Relaxed structures from a DFT study of F on O's site in amorphous InGaZnO4 (cooled at 3 K/ps)

They can include metastable forms and reference structures, such as a clean host or a free molecule. Learned potentials proposed many of the starting structures, and made any amorphous part.

A periodic cell (FGa24In24O95Zn24, charge +1), relaxed in r2SCAN:
168
Lattice="12.8775 0 0 0 12.8775 0 0 0 12.8775" pbc="T T T"
O 5.416 1.482 0.43
O 5.276 4.389 0.356
O 10.675 10.789 0.477
O 10.004 1.141 0.619
O 8.397 8.936 0.582
O 11.118 7.236 0.665
O 1.232 10.151 0.705
Zn 11.755 0.616 0.919
In 3.273 4.765 1.031
Zn 9.175 12.192 0.969
O 5.908 8.516 1.087
Zn 10.294 8.945 1.111
In 3.41 11.186 1.08
Ga 7.629 7.276 1.226
O 9.709 4.519 1.273
Zn 12.413 10.781 1.33
In 2.212 8.246 1.421
O 0.622 1.34 1.466
O 5.53 11.599 1.463
O 3.572 6.698 1.686
Ga 6.056 0.487 1.815
In 8.812 2.539 1.762
In 7.026 10.199 1.807
O 1.423 4.255 1.86
Ga 10.494 6.043 1.907
O 7.824 0.664 2.22
Zn 6.067 4.673 2.169
O 9.192 7.294 2.49
O 6.647 6.445 2.578
O 0.739 7.513 2.603
O 3.579 9.407 2.608
O 8.742 11.06 2.556
O 11.841 12.331 2.637
Ga 0.923 2.706 2.682
O 11.584 9.486 2.749
O 2.567 12.044 2.727
O 7.128 3.28 2.772
In 4.989 7.757 2.891
Zn 0.62 5.632 2.968
Zn 0.848 12.732 2.987
O 4.227 4.24 3.063
O 5.17 1.035 3.338
O 11.579 5.48 3.253
Ga 4.172 2.5 3.606
O 2.364 2.094 3.73
O 9.814 2.633 3.729
In 10.501 10.955 3.724
Ga 12.859 8.654 3.759
O 6.686 9.042 3.786
O 12.437 2.737 3.931
Zn 8.103 12.639 3.881
Zn 11.152 1.179 4.139
In 3.023 10.757 4.239
Ga 10.875 4.141 4.317
In 8.48 7.904 4.293
Zn 3.496 5.326 4.593
O 1.629 5.63 4.638
O 1.152 9.901 4.558
O 6.537 11.759 4.609
In 7.87 3.341 4.653
O 9.849 12.66 4.74
O 4.64 6.97 4.833
O 0.74 0.151 4.915
O 9.213 4.923 4.904
O 9.495 9.59 5.021
Ga 6.199 10.108 5.255
Ga 2.276 1.151 5.367
In 5.598 0.51 5.459
O 4.358 2.252 5.504
O 12.525 7.961 5.467
O 3.45 12.559 5.535
O 7.587 1.466 5.584
O 6.308 4.515 5.633
O 4.359 9.947 5.66
Ga 0.974 6.732 5.875
Zn 12.803 2.741 6.005
O 11.725 4.305 5.988
Ga 5.997 6.31 5.972
O 7.721 7.095 6.025
O 11.336 1.342 6.314
Ga 0.592 9.531 6.334
O 11.851 10.654 6.267
Zn 3.895 8.201 6.465
Ga 5.016 3.57 6.603
O 3.774 4.892 6.56
In 9.314 0.866 6.657
Zn 8.833 5.448 6.657
Ga 10.065 10.223 6.66
In 12.612 12.606 6.669
O 1.506 2.043 6.787
O 1.982 8.111 6.764
O 6.953 9.898 6.931
O 1.427 11.001 7.296
O 5.387 7.336 7.398
O 0.664 5.821 7.469
In 3.473 11.714 7.472
O 9.506 11.817 7.513
O 5.589 12.616 7.472
Ga 11.816 5.118 7.618
Zn 7.761 8.293 7.687
O 10.228 5.984 7.94
O 9.639 8.952 7.881
O 5.747 2.736 8.031
Zn 2.514 4.986 7.959
O 9.032 2.479 8.111
O 7.638 5.014 8.177
Ga 6.228 10.996 8.221
F 12.841 8.734 8.338
O 0.146 0.303 8.729
Zn 1.36 7.303 8.726
O 4.529 10.398 8.749
O 3.211 0.422 8.813
Zn 1.768 1.707 8.786
Ga 7.373 3.29 8.827
O 11.95 3.779 8.902
In 5.248 1.035 9.242
O 3.129 6.541 9.181
In 0.594 11.165 9.229
Ga 10.226 3.266 9.279
O 2.327 3.628 9.307
In 5.298 6.694 9.341
Ga 9.269 11.432 9.344
Ga 8.933 6.088 9.359
O 7.501 7.38 9.45
O 7.419 11.632 9.419
In 10.929 8.826 9.525
O 11.49 10.876 9.463
O 7.066 2.029 10.212
O 9.116 4.469 10.227
O 0.571 6.279 10.239
O 5.34 4.779 10.262
O 1.927 10.311 10.448
O 9.973 12.762 10.418
In 11.882 0.876 10.455
O 10.055 7.189 10.548
Ga 3.719 3.886 10.555
In 0.527 4.139 10.648
O 9.397 9.986 10.583
Zn 3.843 10.84 10.56
O 0.75 2.045 10.913
O 4.371 2.218 10.942
O 10.481 2.387 10.893
O 5.082 12.398 10.857
Zn 2.643 6.611 11.129
In 8.229 8.384 11.318
O 12.255 8.996 11.312
O 6.441 9.518 11.251
Zn 6.795 11.405 11.299
O 4.697 7.191 11.394
In 8.677 1.181 11.495
Zn 11.009 11.023 11.498
O 2.62 4.698 11.845
In 12.094 6.877 11.762
Ga 1.12 9.43 11.843
O 11.886 4.788 11.961
Zn 5.929 5.713 12
Ga 4.337 0.725 12.059
In 9.898 4.157 12.144
O 12.486 12.573 12.094
Zn 6.216 2.893 12.165
Ga 5.16 8.739 12.28
O 3.753 9.893 12.345
Zn 1.238 0.889 12.448
O 7.615 6.539 12.403
O 1.616 7.705 12.353
O 7.834 12.42 12.467
O 8.12 2.933 12.607
O 2.853 12.798 12.662

A periodic cell (FGa24In24O95Zn24, charge +1), relaxed in HSE06:
168
Lattice="12.8775 0 0 0 12.8775 0 0 0 12.8775" pbc="T T T"
O 5.263 4.436 0.402
O 5.363 1.46 0.488
O 10.66 10.778 0.472
O 9.994 1.163 0.623
O 8.387 8.927 0.596
O 11.094 7.203 0.655
O 1.223 10.145 0.695
Zn 11.746 0.637 0.929
Zn 9.149 12.221 0.953
In 3.261 4.787 1.056
O 5.892 8.528 1.086
Zn 10.295 8.926 1.09
In 3.405 11.192 1.068
O 9.687 4.498 1.233
Ga 7.615 7.28 1.231
Zn 12.402 10.779 1.31
In 2.199 8.25 1.433
O 0.623 1.359 1.471
O 5.525 11.587 1.492
O 3.548 6.703 1.727
In 8.801 2.536 1.753
In 7.02 10.191 1.797
Ga 6.035 0.468 1.852
O 1.429 4.265 1.887
Ga 10.462 6.015 1.895
O 7.803 0.676 2.219
Zn 6.047 4.695 2.232
O 9.173 7.264 2.505
O 8.717 11.078 2.537
O 6.623 6.473 2.579
O 0.716 7.533 2.6
O 3.567 9.408 2.596
O 11.848 12.327 2.619
Ga 0.928 2.714 2.69
O 11.574 9.494 2.746
O 2.572 12.033 2.717
O 7.149 3.306 2.774
In 4.976 7.776 2.889
Zn 0.6 5.651 2.98
Zn 0.857 12.746 2.979
O 4.215 4.23 3.085
O 11.557 5.443 3.225
O 5.179 1.047 3.373
Ga 4.162 2.497 3.631
O 2.361 2.086 3.742
O 9.821 2.621 3.707
In 10.476 10.968 3.667
Ga 12.851 8.674 3.759
O 6.705 9.063 3.776
O 12.444 2.728 3.934
Zn 8.097 12.651 3.88
Zn 11.15 1.172 4.134
In 3.027 10.759 4.229
Ga 10.88 4.12 4.318
In 8.492 7.953 4.285
O 1.159 9.914 4.546
Zn 3.484 5.345 4.604
O 1.621 5.673 4.641
O 6.544 11.777 4.637
In 7.878 3.326 4.652
O 9.851 12.644 4.725
O 4.658 6.972 4.825
O 0.751 0.129 4.909
O 9.224 4.868 4.928
O 9.544 9.603 5.012
Ga 6.195 10.118 5.243
Ga 2.275 1.132 5.368
In 5.605 0.52 5.478
O 4.359 2.249 5.519
O 12.533 7.989 5.467
O 3.455 12.553 5.549
O 7.605 1.467 5.591
O 6.312 4.521 5.63
O 4.366 9.926 5.602
Ga 0.972 6.759 5.888
Zn 12.798 2.727 6
O 11.75 4.31 5.98
Ga 6.019 6.32 5.954
O 7.74 7.106 6
O 11.344 1.315 6.294
Ga 0.629 9.551 6.322
O 11.9 10.666 6.344
Zn 3.905 8.205 6.451
In 9.333 0.849 6.642
Ga 5.014 3.584 6.596
O 3.75 4.875 6.558
Zn 8.857 5.464 6.654
Ga 10.111 10.233 6.655
In 12.651 12.624 6.676
O 1.475 1.976 6.799
O 1.985 8.133 6.754
O 6.923 9.883 6.925
O 1.459 11.011 7.31
O 5.38 7.305 7.394
O 0.661 5.844 7.477
In 3.466 11.779 7.503
O 9.518 11.816 7.507
O 5.591 12.63 7.475
Ga 11.824 5.12 7.61
Zn 7.786 8.302 7.681
O 10.246 5.994 7.943
O 9.656 8.975 7.878
O 5.754 2.753 8.013
Zn 2.527 5.004 7.986
O 9.093 2.487 8.052
O 7.682 4.987 8.173
Ga 6.211 10.998 8.201
F 12.856 8.738 8.386
O 0.139 0.259 8.747
Ga 7.418 3.245 8.748
O 4.507 10.433 8.736
O 3.253 0.481 8.831
Zn 1.762 1.706 8.816
Zn 1.337 7.295 8.758
O 11.965 3.786 8.892
In 5.292 1.057 9.245
O 3.116 6.565 9.186
In 0.563 11.106 9.203
Ga 10.248 3.262 9.261
O 2.347 3.636 9.332
In 5.282 6.71 9.34
Ga 9.263 11.41 9.329
Ga 8.934 6.066 9.355
O 7.508 7.366 9.436
O 7.42 11.593 9.395
In 10.911 8.82 9.542
O 11.478 10.854 9.503
O 7.144 1.939 10.073
O 9.161 4.459 10.225
O 5.319 4.821 10.266
O 0.579 6.249 10.284
O 9.969 12.728 10.425
In 11.882 0.847 10.455
O 10.048 7.18 10.544
O 1.892 10.336 10.467
Ga 3.737 3.887 10.575
In 0.527 4.125 10.648
O 9.373 9.962 10.577
Zn 3.817 10.866 10.554
O 5.087 12.416 10.847
O 0.745 2.037 10.887
O 10.474 2.349 10.858
O 4.469 2.257 10.987
Zn 2.645 6.594 11.144
In 8.213 8.366 11.316
O 12.258 8.928 11.305
O 6.454 9.512 11.261
Zn 6.791 11.401 11.271
In 8.645 1.169 11.44
O 4.699 7.219 11.382
Zn 10.944 11.05 11.499
In 12.032 6.834 11.739
Ga 1.104 9.41 11.841
O 2.643 4.687 11.873
O 11.875 4.75 11.947
Zn 5.906 5.732 11.999
Ga 4.347 0.729 12.052
In 9.907 4.089 12.13
O 12.468 12.601 12.118
Zn 6.173 2.914 12.336
Ga 5.156 8.757 12.277
O 3.782 9.939 12.334
O 7.592 6.558 12.409
O 1.679 7.729 12.363
O 7.824 12.429 12.44
Zn 1.23 0.884 12.45
O 8.091 2.895 12.574
O 2.86 12.81 12.649

A periodic cell (FGa24In24O95Zn24, charge -1), relaxed in r2SCAN:
168
Lattice="12.8775 0 0 0 12.8775 0 0 0 12.8775" pbc="T T T"
O 5.414 1.41 0.383
O 5.279 4.374 0.385
O 10.69 10.742 0.427
O 9.959 1.111 0.625
O 8.419 8.913 0.566
O 1.235 10.065 0.559
O 11.08 7.154 0.664
Zn 9.202 12.12 0.907
Zn 11.724 0.641 0.961
In 3.263 4.757 1.044
In 3.351 11.141 1.021
O 5.897 8.514 1.053
Zn 10.342 8.902 1.068
Ga 7.637 7.262 1.203
O 9.676 4.456 1.28
Zn 12.446 10.759 1.26
In 2.185 8.197 1.447
O 5.494 11.548 1.435
O 0.588 1.354 1.522
O 3.57 6.67 1.743
Ga 6.002 0.437 1.8
In 8.768 2.492 1.772
In 7.036 10.188 1.764
O 1.416 4.268 1.909
Ga 10.466 5.979 1.915
O 7.768 0.63 2.198
Zn 6.056 4.664 2.197
O 9.184 7.253 2.485
O 8.758 11.042 2.525
O 6.645 6.442 2.556
O 0.716 7.507 2.644
O 3.56 9.391 2.573
O 11.837 12.281 2.61
Ga 0.905 2.718 2.719
O 11.607 9.471 2.73
O 2.484 11.962 2.688
O 7.104 3.257 2.798
In 4.993 7.762 2.883
Zn 0.611 5.636 3.036
Zn 0.814 12.731 3.033
O 4.216 4.226 3.081
O 5.112 0.995 3.313
O 11.565 5.431 3.255
Ga 4.157 2.486 3.614
O 2.352 2.066 3.73
O 9.797 2.593 3.749
O 6.7 9.031 3.743
In 10.52 10.928 3.722
Ga 12.861 8.663 3.798
Zn 8.113 12.612 3.843
O 12.415 2.732 3.964
Zn 11.165 1.149 4.206
In 3.006 10.735 4.23
Ga 10.87 4.104 4.337
In 8.47 7.873 4.276
Zn 3.498 5.336 4.616
O 1.151 9.892 4.613
O 6.537 11.748 4.566
In 7.862 3.319 4.676
O 1.639 5.672 4.687
O 9.831 12.629 4.735
O 4.661 6.969 4.831
O 9.203 4.91 4.89
O 0.674 0.154 4.966
O 9.465 9.569 5.002
Ga 6.216 10.095 5.214
In 5.583 0.485 5.437
Ga 2.226 1.139 5.371
O 4.398 2.252 5.49
O 12.531 7.947 5.481
O 3.417 12.551 5.515
O 7.577 1.442 5.591
O 6.308 4.516 5.632
O 4.388 9.918 5.585
O 11.683 4.284 6.027
Ga 5.995 6.308 5.985
Ga 1.007 6.771 5.955
O 7.728 7.086 6.024
Zn 12.755 2.715 6.066
O 11.798 10.643 6.191
O 11.329 1.284 6.335
Ga 0.555 9.531 6.412
Zn 3.919 8.246 6.511
Ga 5.009 3.57 6.607
O 3.779 4.898 6.582
Zn 8.856 5.44 6.65
Ga 10.042 10.195 6.645
In 9.305 0.839 6.66
O 1.55 2.168 6.727
O 2.017 8.149 6.819
In 12.603 12.522 6.789
O 6.971 9.882 6.893
O 1.36 11.026 7.344
O 5.405 7.342 7.412
O 5.598 12.587 7.428
O 0.683 5.848 7.518
In 3.403 11.775 7.494
O 9.513 11.792 7.537
Ga 11.854 5.149 7.639
Zn 7.775 8.283 7.69
O 10.235 5.976 7.932
O 9.644 8.964 7.908
O 5.792 2.752 8.012
Zn 2.477 5.035 7.978
O 9.056 2.493 8.074
F 12.668 8.585 8.123
O 7.65 5.025 8.167
Ga 6.183 10.961 8.166
O 3.309 0.634 8.626
O 4.485 10.352 8.648
O 0.193 0.435 8.71
Zn 1.759 1.766 8.703
Ga 7.409 3.295 8.814
O 11.962 3.781 8.901
Zn 1.513 7.591 8.914
In 5.306 1.038 9.206
O 3.179 6.464 9.212
Ga 10.251 3.243 9.27
O 2.334 3.623 9.309
Ga 8.953 6.088 9.352
In 5.315 6.657 9.353
O 7.503 7.373 9.448
Ga 9.172 11.428 9.351
O 7.343 11.605 9.4
In 11.036 8.895 9.515
O 11.863 10.885 9.604
In 1.039 11.284 9.554
O 1.895 9.201 10.083
O 7.115 1.975 10.152
O 9.121 4.449 10.208
O 5.382 4.743 10.287
O 0.585 6.235 10.257
In 11.92 0.828 10.43
Zn 3.622 10.73 10.413
O 9.981 12.733 10.36
Ga 3.734 3.867 10.538
O 10.055 7.208 10.506
O 9.461 10.002 10.53
In 0.534 4.121 10.65
O 4.995 12.359 10.778
O 4.428 2.217 10.943
O 10.468 2.337 10.874
O 0.722 2.066 10.998
Zn 2.63 6.555 11.142
O 6.475 9.497 11.244
In 8.276 8.389 11.29
Zn 6.678 11.409 11.282
O 4.709 7.163 11.413
O 12.169 8.862 11.405
In 8.68 1.135 11.473
Zn 11.127 11.03 11.466
In 12.02 6.771 11.736
Ga 1.102 9.148 11.751
O 2.652 4.64 11.865
Ga 4.304 0.685 12.004
O 11.838 4.706 11.957
Zn 5.939 5.695 12.022
In 9.859 4.085 12.142
Zn 6.176 2.869 12.169
Ga 5.15 8.746 12.237
O 3.737 9.91 12.233
O 12.447 12.627 12.178
O 7.639 6.517 12.389
O 7.842 12.348 12.415
Zn 1.212 0.919 12.5
O 1.571 7.488 12.474
O 8.082 2.883 12.594
O 2.834 12.843 12.728

A periodic cell (FGa24In24O95Zn24, charge -1), relaxed in HSE06:
168
Lattice="12.8775 0 0 0 12.8775 0 0 0 12.8775" pbc="T T T"
O 5.27 4.434 0.424
O 10.68 10.742 0.43
O 5.366 1.417 0.459
O 1.225 10.046 0.544
O 9.962 1.13 0.629
O 8.414 8.906 0.576
O 11.045 7.117 0.656
Zn 9.187 12.146 0.892
Zn 11.726 0.651 0.964
O 5.877 8.531 1.045
Zn 10.348 8.887 1.036
In 3.35 11.146 1.015
In 3.25 4.785 1.064
O 9.649 4.434 1.242
Ga 7.624 7.268 1.202
Zn 12.442 10.754 1.246
O 0.595 1.364 1.526
In 2.174 8.2 1.468
O 5.497 11.545 1.46
In 7.03 10.18 1.747
Ga 5.991 0.424 1.839
In 8.765 2.486 1.765
O 3.546 6.673 1.798
O 1.425 4.272 1.932
Ga 10.431 5.95 1.908
O 7.757 0.643 2.203
Zn 6.038 4.687 2.254
O 6.62 6.473 2.549
O 9.158 7.219 2.502
O 8.732 11.057 2.505
O 0.694 7.524 2.646
O 3.548 9.396 2.565
O 11.846 12.282 2.603
Ga 0.915 2.72 2.724
O 11.599 9.479 2.73
O 2.484 11.945 2.682
O 7.127 3.282 2.794
In 4.983 7.785 2.879
Zn 0.589 5.652 3.04
Zn 0.824 12.747 3.034
O 4.206 4.213 3.096
O 11.544 5.392 3.226
O 5.126 1.001 3.351
Ga 4.152 2.48 3.634
O 2.355 2.05 3.737
O 9.805 2.578 3.729
O 6.712 9.052 3.733
In 10.494 10.937 3.669
Ga 12.851 8.68 3.803
Zn 8.102 12.614 3.843
O 12.424 2.719 3.962
Zn 11.162 1.136 4.193
In 2.999 10.739 4.233
Ga 10.877 4.081 4.338
In 8.473 7.919 4.265
Zn 3.485 5.353 4.618
O 1.154 9.894 4.613
O 6.539 11.764 4.6
In 7.869 3.305 4.67
O 1.628 5.703 4.685
O 9.828 12.609 4.72
O 4.678 6.969 4.819
O 9.214 4.856 4.908
O 0.695 0.138 4.971
O 9.498 9.58 4.992
Ga 6.205 10.103 5.205
Ga 2.234 1.126 5.379
In 5.59 0.495 5.464
O 4.405 2.251 5.502
O 12.529 7.961 5.478
O 4.388 9.89 5.531
O 3.424 12.542 5.545
O 7.597 1.448 5.601
O 6.314 4.524 5.627
O 11.707 4.282 6.02
Ga 6.015 6.318 5.968
Ga 0.995 6.785 5.96
O 7.743 7.098 5.999
Zn 12.753 2.692 6.056
O 11.827 10.652 6.228
O 11.34 1.25 6.306
Ga 0.57 9.54 6.414
Zn 3.917 8.234 6.481
In 9.328 0.825 6.641
Ga 5.009 3.587 6.597
O 3.755 4.883 6.574
Zn 8.886 5.458 6.64
Ga 10.074 10.206 6.636
O 1.546 2.14 6.732
O 2.011 8.157 6.806
In 12.633 12.521 6.794
O 6.937 9.871 6.888
O 1.375 11.034 7.347
O 5.391 7.313 7.404
O 5.612 12.615 7.44
O 0.681 5.862 7.524
In 3.388 11.829 7.542
O 9.523 11.796 7.53
Ga 11.861 5.145 7.632
Zn 7.796 8.297 7.686
O 10.255 5.984 7.931
O 9.653 9.001 7.914
O 9.12 2.499 8.016
O 5.799 2.779 7.998
Zn 2.477 5.027 7.993
F 12.639 8.572 8.114
Ga 6.17 10.974 8.15
O 7.7 4.998 8.158
O 3.35 0.696 8.641
O 0.176 0.437 8.706
Zn 1.753 1.76 8.718
Ga 7.458 3.253 8.731
O 4.476 10.409 8.657
O 11.976 3.784 8.896
Zn 1.477 7.568 8.919
In 5.34 1.071 9.207
O 3.157 6.466 9.214
Ga 10.273 3.237 9.255
O 2.346 3.623 9.339
Ga 8.952 6.066 9.342
In 5.28 6.68 9.349
Ga 9.175 11.402 9.335
O 7.504 7.359 9.43
O 7.354 11.562 9.381
In 11.039 8.895 9.53
In 1.068 11.229 9.571
O 11.899 10.857 9.651
O 7.201 1.896 10.012
O 1.808 9.136 10.094
O 9.166 4.439 10.207
O 5.356 4.794 10.289
O 0.571 6.196 10.303
In 11.93 0.798 10.426
Zn 3.602 10.874 10.436
O 9.993 12.69 10.367
O 10.04 7.2 10.492
O 9.458 9.981 10.525
Ga 3.749 3.877 10.557
In 0.532 4.103 10.659
O 10.463 2.295 10.838
O 5.031 12.414 10.786
O 0.713 2.058 10.994
O 4.517 2.262 10.989
Zn 2.613 6.545 11.144
In 8.267 8.37 11.28
O 6.501 9.498 11.261
Zn 6.691 11.407 11.256
In 8.66 1.121 11.415
O 4.703 7.205 11.394
O 12.13 8.797 11.433
Zn 11.087 11.047 11.468
In 11.942 6.72 11.713
Ga 1.06 9.088 11.763
O 2.673 4.634 11.893
Ga 4.326 0.715 12.016
O 11.821 4.662 11.954
Zn 5.911 5.731 12.014
In 9.864 4.014 12.13
Ga 5.144 8.779 12.222
O 3.769 9.975 12.217
O 12.444 12.638 12.187
Zn 6.141 2.907 12.34
O 7.616 6.541 12.389
O 7.838 12.367 12.395
Zn 1.216 0.907 12.499
O 1.611 7.479 12.507
O 8.062 2.841 12.561
O 2.856 12.857 12.72
